Relaxed point defects in BP (F-43m)

Each is one defect in a periodic cell, named by the atoms that it adds and removes. Nearby atoms may have rearranged, and its site needn't be the most stable one. Unless it was free, the lattice is the bulk crystal's, which may come from another functional.

N in place of one P atom (B27NP26, charge -2), loosely relaxed in r2SCAN:
54
Lattice="-6.8055 0 6.8055 0 6.8055 6.8055 -6.8055 6.8055 0" pbc="T T T"
B -4.534 2.271 2.274
B -6.821 4.561 2.272
B -9.051 6.79 2.274
P -5.68 5.741 3.342
P -7.87 7.927 3.34
P -3.396 3.409 3.401
B -4.536 4.544 4.538
B -6.802 6.808 4.542
B -9.064 9.076 4.538
B -6.811 2.268 4.573
B -9.064 4.546 4.55
B -11.342 6.802 4.576
P -5.667 3.367 5.725
P -7.927 5.682 5.672
P -3.397 5.67 5.667
P -10.242 7.941 5.725
P -5.658 7.951 5.671
P -7.939 10.215 5.668
B -0.131 6.681 6.715
B -9.05 2.267 6.807
B -6.798 4.545 6.811
B -11.343 4.563 6.809
B -9.063 6.812 6.811
B -4.528 6.809 6.815
B -6.8 9.082 6.814
B -9.09 11.325 6.825
B -11.439 8.974 7.086
P -7.879 3.358 7.928
P -10.247 5.732 7.929
P -5.655 5.675 7.947
P -3.384 7.94 7.941
P -7.934 7.955 7.947
P -5.67 10.228 7.941
P -7.941 12.477 7.9
P -10.215 10.2 7.965
N -12.24 8.175 8.151
B -11.449 7.056 8.972
B -13.368 8.96 8.967
B -9.067 4.541 9.074
B -6.801 6.809 9.083
B -9.056 9.098 9.104
B -11.319 11.357 9.104
P -7.937 5.673 10.205
P -5.664 7.945 10.227
P -10.217 7.963 10.195
P -12.454 10.199 10.196
P -7.922 10.218 10.218
P -10.2 12.494 10.221
B -9.086 6.826 11.328
B -13.59 11.331 11.33
B -11.324 9.093 11.366
P -7.935 7.908 12.484
P -10.198 10.219 12.491
P -12.508 12.485 12.487
